Relaxed structures: Pm-3m SrTiO3(100) on Cmcm La3TaO7(100)

4 cells of SrTiO3(100) on 1 of La3TaO7(100), with [001] along [010]; the film is strained by −0.7% and −3.5% in the plane and +1.6% along its normal. The learned potential PET-MAD placed the film on the substrate, for up to three pairs of terminations. DFT then relaxed up to 6 Å on each side of the interface, with the rest of the substrate held and the rest of the film rigid, and the same atoms of each slab alone.

The interface (24 La, 116 O, 20 Sr, 8 Ta and 20 Ti atoms), relaxed in r2SCAN+rVV10:
188
Lattice="7.5291 0 0 0 7.7489 0 0 0 53.76" pbc="T T F"
La 6.269 1.939 6.558
La 1.255 5.812 6.555
O 4.249 1.937 7.156
O 3.27 5.81 7.158
O 1.344 3.712 7.449
O 6.182 7.585 7.447
O 1.351 0.164 7.453
O 6.177 4.042 7.454
La 3.759 3.874 8.536
La 3.766 7.748 8.532
Ta 0.001 0.001 8.908
O 7.055 1.938 8.893
Ta 7.528 3.874 8.908
O 0.473 5.813 8.886
O 3.924 1.936 10.096
O 3.607 5.812 10.098
O 1.399 0.277 10.234
O 1.405 3.6 10.229
O 6.13 4.15 10.235
O 6.126 7.472 10.229
La 5.926 1.936 11.316
La 1.604 5.811 11.318
La 2.258 1.937 11.806
La 5.271 5.812 11.806
O 5.162 0.267 12.948
O 0.193 1.937 12.889
O 5.162 3.608 12.948
O 2.367 4.141 12.948
O 7.337 5.812 12.889
O 2.367 7.482 12.948
La 0 0 14.339
Ta 3.765 0 14.339
O 3.276 1.937 14.339
La 0 3.875 14.339
Ta 3.765 3.875 14.339
O 4.253 5.812 14.339
O 5.162 0.267 15.73
O 5.162 3.608 15.73
O 2.367 4.141 15.73
O 2.367 7.482 15.73
O 0.193 1.937 15.789
O 7.337 5.812 15.789
La 2.258 1.937 16.872
La 5.271 5.812 16.872
La 6.022 1.937 17.391
La 1.507 5.812 17.391
O 1.397 0.267 18.533
O 3.957 1.937 18.474
O 1.397 3.608 18.533
O 6.132 4.141 18.533
O 3.572 5.812 18.474
O 6.132 7.482 18.533
Ta 0 0 19.924
La 3.765 0 19.924
O 7.041 1.937 19.924
Ta 0 3.875 19.924
La 3.765 3.875 19.924
O 0.488 5.812 19.924
O 1.397 0.267 21.315
O 1.397 3.608 21.315
O 6.132 4.141 21.315
O 6.132 7.482 21.315
O 3.957 1.937 21.374
O 3.572 5.812 21.374
La 6.022 1.937 22.457
La 1.507 5.812 22.457
La 2.219 1.982 22.971
La 5.31 5.857 22.97
O 4.572 3.501 23.608
O 2.957 7.377 23.606
O 0.169 1.994 24.109
O 7.359 5.867 24.106
O 5.293 0.476 24.524
O 2.236 4.352 24.528
Ta 3.918 3.745 25.379
Ta 3.611 7.619 25.378
O 3.277 1.904 25.452
O 4.252 5.778 25.452
La 6.717 1.496 26.043
O 5.742 3.737 26.028
La 0.806 5.368 26.042
O 1.789 7.606 26.028
O 0.406 3.351 27.441
O 3.406 3.806 27.366
O 7.124 7.23 27.442
O 4.129 7.685 27.362
La 2.171 1.692 27.666
La 5.359 5.57 27.667
O 5.628 3.656 29.232
O 1.903 7.531 29.232
Ti 0.025 3.553 29.272
Ti 7.504 7.428 29.273
O 7.494 1.561 29.357
O 0.037 5.435 29.353
O 3.801 1.662 29.48
O 3.729 5.537 29.478
Ti 3.755 3.633 29.552
Ti 3.775 7.508 29.555
O 1.892 3.419 29.671
O 5.638 7.293 29.671
Sr 1.832 1.631 31.44
Sr 5.707 1.623 31.364
O 7.418 3.525 31.418
O 3.908 3.59 31.413
Sr 1.824 5.496 31.364
Sr 5.697 5.505 31.44
O 0.113 7.397 31.419
O 3.621 7.463 31.413
O 1.892 3.756 33.315
O 5.638 7.631 33.315
O 0.218 1.594 33.4
O 3.54 1.606 33.397
O 5.641 3.282 33.448
Ti 3.78 3.573 33.428
Ti 7.514 3.557 33.357
O 3.991 5.48 33.397
O 7.313 5.468 33.401
O 1.89 7.157 33.448
Ti 0.015 7.431 33.356
Ti 3.749 7.448 33.429
Sr 1.883 1.609 35.374
Sr 5.647 1.609 35.374
O 0.001 3.546 35.374
O 3.765 3.546 35.374
Sr 1.883 5.483 35.374
Sr 5.647 5.483 35.374
O 0.001 7.42 35.374
O 3.765 7.42 35.374
O 0.001 1.609 37.355
O 3.765 1.609 37.355
Ti 0.001 3.546 37.355
O 1.883 3.546 37.355
Ti 3.765 3.546 37.355
O 5.647 3.546 37.355
O 0.001 5.483 37.355
O 3.765 5.483 37.355
Ti 0.001 7.42 37.355
O 1.883 7.42 37.355
Ti 3.765 7.42 37.355
O 5.647 7.42 37.355
Sr 1.883 1.609 39.337
Sr 5.647 1.609 39.337
O 0.001 3.546 39.337
O 3.765 3.546 39.337
Sr 1.883 5.483 39.337
Sr 5.647 5.483 39.337
O 0.001 7.42 39.337
O 3.765 7.42 39.337
O 0.001 1.609 41.318
O 3.765 1.609 41.318
Ti 0.001 3.546 41.318
O 1.883 3.546 41.318
Ti 3.765 3.546 41.318
O 5.647 3.546 41.318
O 0.001 5.483 41.318
O 3.765 5.483 41.318
Ti 0.001 7.42 41.318
O 1.883 7.42 41.318
Ti 3.765 7.42 41.318
O 5.647 7.42 41.318
Sr 1.884 1.609 43.248
Sr 5.649 1.609 43.248
Sr 1.884 5.484 43.248
Sr 5.649 5.484 43.248
O 0.001 3.544 43.281
O 3.765 3.544 43.281
O 0.001 7.419 43.281
O 3.765 7.419 43.281
O 0.001 1.605 45.276
O 3.766 1.605 45.276
Ti 0.001 3.549 45.311
O 1.882 3.539 45.261
Ti 3.765 3.549 45.311
O 5.647 3.539 45.261
O 0.001 5.48 45.276
O 3.766 5.48 45.276
Ti 0.001 7.424 45.311
O 1.882 7.414 45.261
Ti 3.765 7.424 45.311
O 5.647 7.414 45.261
Sr 1.885 1.612 47.066
Sr 5.65 1.612 47.066
Sr 1.885 5.486 47.066
Sr 5.65 5.486 47.066
O 0 3.543 47.245
O 3.765 3.543 47.245
O 0 7.417 47.245
O 3.765 7.417 47.245

The strained slab of Pm-3m SrTiO3(100) alone (60 O, 20 Sr and 20 Ti atoms), relaxed in r2SCAN+rVV10:
100
Lattice="7.5291 0 0 0 7.7489 0 0 0 32" pbc="T T F"
O 1.883 3.465 7.056
O 5.648 3.529 7.067
O 5.648 7.339 7.054
O 1.883 7.403 7.068
O 3.795 1.572 7.229
O 7.5 1.572 7.229
Ti 0.001 3.595 7.248
Ti 3.76 3.595 7.248
O 0.031 5.447 7.23
O 3.736 5.447 7.23
Ti 3.767 7.47 7.248
Ti 7.525 7.47 7.248
Sr 1.882 1.617 9.001
Sr 5.647 1.626 9.023
Sr 1.882 5.5 9.022
Sr 5.647 5.492 9
O 0.005 3.543 9.118
O 3.76 3.542 9.118
O 3.771 7.418 9.118
O 7.523 7.417 9.118
O 0.25 1.628 11.103
O 3.515 1.628 11.104
O 5.647 3.306 11.093
Ti 0.005 3.524 11.116
Ti 3.758 3.525 11.116
O 1.883 3.839 11.095
O 4.015 5.503 11.104
O 7.279 5.503 11.103
O 1.882 7.18 11.092
Ti 3.77 7.399 11.116
Ti 7.523 7.399 11.116
O 5.647 7.713 11.096
Sr 1.882 1.611 13.075
Sr 5.647 1.611 13.075
O 0 3.548 13.075
O 3.765 3.548 13.075
Sr 1.882 5.485 13.075
Sr 5.647 5.485 13.075
O 0 7.422 13.075
O 3.765 7.422 13.075
O 0 1.611 15.057
O 3.765 1.611 15.057
Ti 0 3.548 15.057
O 1.882 3.548 15.057
Ti 3.765 3.548 15.057
O 5.647 3.548 15.057
O 0 5.485 15.057
O 3.765 5.485 15.057
Ti 0 7.422 15.057
O 1.882 7.422 15.057
Ti 3.765 7.422 15.057
O 5.647 7.422 15.057
Sr 1.882 1.611 17.038
Sr 5.647 1.611 17.038
O 0 3.548 17.038
O 3.765 3.548 17.038
Sr 1.882 5.485 17.038
Sr 5.647 5.485 17.038
O 0 7.422 17.038
O 3.765 7.422 17.038
O 0 1.611 19.02
O 3.765 1.611 19.02
Ti 0 3.548 19.02
O 1.882 3.548 19.02
Ti 3.765 3.548 19.02
O 5.647 3.548 19.02
O 0 5.485 19.02
O 3.765 5.485 19.02
Ti 0 7.422 19.02
O 1.882 7.422 19.02
Ti 3.765 7.422 19.02
O 5.647 7.422 19.02
Sr 1.884 1.611 20.95
Sr 5.648 1.611 20.95
Sr 1.884 5.486 20.95
Sr 5.648 5.486 20.95
O 0 3.546 20.983
O 3.765 3.546 20.983
O 0 7.421 20.983
O 3.765 7.421 20.983
O 0.001 1.607 22.978
O 3.766 1.607 22.978
O 1.882 3.541 22.963
O 5.646 3.541 22.963
Ti 0.001 3.551 23.013
Ti 3.765 3.551 23.013
O 0.001 5.481 22.978
O 3.766 5.481 22.978
Ti 0.001 7.426 23.013
O 1.882 7.416 22.963
Ti 3.765 7.426 23.013
O 5.646 7.416 22.963
Sr 1.885 1.613 24.768
Sr 5.65 1.613 24.768
Sr 1.885 5.488 24.768
Sr 5.65 5.488 24.768
O 0 3.545 24.947
O 3.764 3.545 24.947
O 0 7.419 24.947
O 3.764 7.419 24.947

The interface (24 La, 116 O, 20 Sr, 8 Ta and 20 Ti atoms), relaxed in r2SCAN+rVV10:
188
Lattice="7.5291 0 0 0 7.7489 0 0 0 56" pbc="T T F"
La 6.269 1.939 7.306
La 1.255 5.812 7.303
O 4.249 1.937 7.904
O 3.27 5.81 7.906
O 1.351 0.164 8.201
O 1.344 3.712 8.197
O 6.177 4.042 8.202
O 6.182 7.585 8.195
La 3.759 3.874 9.284
La 3.766 7.748 9.28
O 7.055 1.938 9.641
O 0.473 5.813 9.634
Ta 0.001 0.001 9.656
Ta 7.528 3.874 9.656
O 3.924 1.936 10.844
O 3.607 5.812 10.846
O 1.399 0.277 10.982
O 1.405 3.6 10.977
O 6.13 4.15 10.983
O 6.126 7.472 10.977
La 5.926 1.936 12.065
La 1.604 5.811 12.066
La 2.258 1.937 12.554
La 5.271 5.812 12.554
O 0.193 1.937 13.637
O 7.337 5.812 13.637
O 5.162 0.267 13.696
O 5.162 3.608 13.696
O 2.367 4.141 13.696
O 2.367 7.482 13.696
La 0 0 15.087
Ta 3.765 0 15.087
O 3.276 1.937 15.087
La 0 3.875 15.087
Ta 3.765 3.875 15.087
O 4.253 5.812 15.087
O 5.162 0.267 16.478
O 0.193 1.937 16.537
O 5.162 3.608 16.478
O 2.367 4.141 16.478
O 7.337 5.812 16.537
O 2.367 7.482 16.478
La 2.258 1.937 17.62
La 5.271 5.812 17.62
La 6.022 1.937 18.139
La 1.507 5.812 18.139
O 3.957 1.937 19.222
O 3.572 5.812 19.222
O 1.397 0.267 19.281
O 1.397 3.608 19.281
O 6.132 4.141 19.281
O 6.132 7.482 19.281
Ta 0 0 20.672
La 3.765 0 20.672
O 7.041 1.937 20.672
Ta 0 3.875 20.672
La 3.765 3.875 20.672
O 0.488 5.812 20.672
O 1.397 0.267 22.064
O 3.957 1.937 22.122
O 1.397 3.608 22.064
O 6.132 4.141 22.064
O 3.572 5.812 22.122
O 6.132 7.482 22.064
La 6.022 1.937 23.206
La 1.507 5.812 23.206
La 2.159 1.902 23.687
La 5.372 5.779 23.686
O 4.849 0.305 24.433
O 2.66 4.174 24.441
O 0.156 1.84 25.018
O 5.292 3.579 24.983
O 7.37 5.714 25.02
O 2.228 7.452 24.995
Ta 3.856 0.124 26.038
O 3.314 1.998 26.037
Ta 3.671 3.998 26.037
O 4.209 5.873 26.03
La 7.198 3.639 26.577
La 0.334 7.511 26.591
O 5.483 0.186 27.154
O 2.051 4.067 27.165
O 4.681 3.812 27.787
O 2.859 7.687 27.801
O 0.415 1.769 28.177
O 7.109 5.634 28.169
La 2.576 2.199 28.439
La 4.954 6.069 28.433
Sr 7.458 0.769 30.648
Sr 0.04 4.566 30.597
O 5.46 2.408 30.848
O 2.008 2.478 30.759
O 5.48 6.289 30.774
O 1.981 6.216 30.856
Sr 3.725 0.463 31.119
Sr 3.736 4.343 31.087
O 7.507 2.697 32.623
O 1.584 0.495 32.694
O 5.876 0.472 32.74
Ti 5.633 2.474 32.725
O 7.489 5.976 32.701
Ti 1.814 6.335 32.721
Ti 1.84 2.467 32.815
Ti 5.642 6.341 32.802
O 3.722 2.171 32.892
O 2.089 4.346 32.874
O 5.375 4.364 32.853
O 3.739 6.531 32.895
Sr 3.736 0.498 34.838
Sr 7.496 0.502 34.82
O 1.786 2.398 34.762
O 5.668 2.411 34.782
Sr 3.737 4.391 34.822
Sr 7.496 4.378 34.779
O 1.805 6.334 34.786
O 5.665 6.325 34.769
O 1.851 0.497 36.751
O 5.615 0.497 36.751
Ti 1.851 2.434 36.751
O 3.733 2.434 36.751
Ti 5.615 2.434 36.751
O 7.497 2.434 36.751
O 1.851 4.372 36.751
O 5.615 4.372 36.751
Ti 1.851 6.309 36.751
O 3.733 6.309 36.751
Ti 5.615 6.309 36.751
O 7.497 6.309 36.751
Sr 3.733 0.497 38.732
Sr 7.497 0.497 38.732
O 1.851 2.434 38.732
O 5.615 2.434 38.732
Sr 3.733 4.372 38.732
Sr 7.497 4.372 38.732
O 1.851 6.309 38.732
O 5.615 6.309 38.732
O 1.851 0.497 40.713
O 5.615 0.497 40.713
Ti 1.851 2.434 40.713
O 3.733 2.434 40.713
Ti 5.615 2.434 40.713
O 7.497 2.434 40.713
O 1.851 4.372 40.713
O 5.615 4.372 40.713
Ti 1.851 6.309 40.713
O 3.733 6.309 40.713
Ti 5.615 6.309 40.713
O 7.497 6.309 40.713
Sr 3.733 0.497 42.695
Sr 7.497 0.497 42.695
O 1.851 2.434 42.695
O 5.615 2.434 42.695
Sr 3.733 4.372 42.695
Sr 7.497 4.372 42.695
O 1.851 6.309 42.695
O 5.615 6.309 42.695
Ti 1.845 2.428 44.643
Ti 5.61 2.428 44.643
Ti 1.845 6.303 44.643
Ti 5.61 6.303 44.643
O 1.856 0.501 44.653
O 5.62 0.501 44.653
O 3.735 2.443 44.675
O 7.5 2.443 44.675
O 1.856 4.376 44.653
O 5.62 4.376 44.653
O 3.735 6.318 44.675
O 7.5 6.318 44.675
O 1.852 2.434 46.636
O 5.617 2.434 46.636
O 1.852 6.308 46.636
O 5.617 6.308 46.636
Sr 3.732 0.496 46.718
Sr 7.497 0.496 46.718
Sr 3.732 4.37 46.718
Sr 7.497 4.37 46.718
O 1.858 0.495 48.52
O 5.622 0.495 48.52
Ti 1.848 2.436 48.5
Ti 5.613 2.436 48.5
O 1.858 4.37 48.52
O 5.622 4.37 48.52
Ti 1.848 6.311 48.5
Ti 5.613 6.311 48.5
O 3.739 2.431 48.711
O 7.504 2.431 48.711
O 3.739 6.306 48.711
O 7.504 6.306 48.711

The strained slab of Pm-3m SrTiO3(100) alone (60 O, 20 Sr and 20 Ti atoms), relaxed in r2SCAN+rVV10:
100
Lattice="7.5291 0 0 0 7.7489 0 0 0 32" pbc="T T F"
O 1.846 2.432 7.047
O 5.611 2.433 7.047
O 1.846 6.307 7.047
O 5.611 6.306 7.047
Sr 3.728 0.493 7.174
Sr 7.493 0.495 7.199
Sr 3.728 4.37 7.2
Sr 7.492 4.371 7.174
O 2.095 0.495 9.02
O 5.361 0.495 9.02
O 7.493 2.166 9.034
Ti 1.846 2.432 8.988
Ti 5.611 2.432 8.988
O 3.728 2.698 9.034
O 1.597 4.37 9.019
O 5.86 4.37 9.02
O 3.728 6.041 9.034
Ti 1.846 6.307 8.99
Ti 5.611 6.307 8.99
O 7.493 6.572 9.034
O 1.846 2.433 11.009
O 5.611 2.432 11.009
O 1.847 6.307 11.009
O 5.611 6.307 11.009
Sr 3.729 0.496 11.058
Sr 7.493 0.496 11.054
Sr 3.728 4.369 11.054
Sr 7.493 4.368 11.058
O 1.847 0.495 12.985
O 5.611 0.495 12.985
Ti 1.847 2.433 12.985
O 3.729 2.433 12.985
Ti 5.611 2.433 12.985
O 7.493 2.433 12.985
O 1.847 4.37 12.985
O 5.611 4.37 12.985
Ti 1.847 6.307 12.985
O 3.729 6.307 12.985
Ti 5.611 6.307 12.985
O 7.493 6.307 12.985
Sr 3.729 0.495 14.967
Sr 7.493 0.495 14.967
O 1.847 2.433 14.967
O 5.611 2.433 14.967
Sr 3.729 4.37 14.967
Sr 7.493 4.37 14.967
O 1.847 6.307 14.967
O 5.611 6.307 14.967
O 1.847 0.495 16.948
O 5.611 0.495 16.948
Ti 1.847 2.433 16.948
O 3.729 2.433 16.948
Ti 5.611 2.433 16.948
O 7.493 2.433 16.948
O 1.847 4.37 16.948
O 5.611 4.37 16.948
Ti 1.847 6.307 16.948
O 3.729 6.307 16.948
Ti 5.611 6.307 16.948
O 7.493 6.307 16.948
Sr 3.729 0.495 18.929
Sr 7.493 0.495 18.929
O 1.847 2.433 18.929
O 5.611 2.433 18.929
Sr 3.729 4.37 18.929
Sr 7.493 4.37 18.929
O 1.847 6.307 18.929
O 5.611 6.307 18.929
O 1.852 0.5 20.887
O 5.616 0.5 20.887
Ti 1.841 2.426 20.878
O 3.731 2.442 20.909
Ti 5.606 2.426 20.878
O 7.495 2.442 20.909
O 1.852 4.374 20.887
O 5.616 4.374 20.887
Ti 1.841 6.301 20.878
O 3.731 6.316 20.909
Ti 5.606 6.301 20.878
O 7.495 6.316 20.909
O 1.848 2.432 22.871
O 5.613 2.432 22.871
O 1.848 6.306 22.871
O 5.613 6.306 22.871
Sr 3.728 0.494 22.953
Sr 7.493 0.494 22.953
Sr 3.728 4.368 22.953
Sr 7.493 4.368 22.953
Ti 1.844 2.434 24.735
Ti 5.609 2.434 24.735
Ti 1.844 6.309 24.735
Ti 5.609 6.309 24.735
O 1.854 0.493 24.754
O 5.618 0.493 24.754
O 1.854 4.368 24.754
O 5.618 4.368 24.754
O 3.735 2.43 24.946
O 7.5 2.43 24.946
O 3.735 6.304 24.946
O 7.5 6.304 24.946
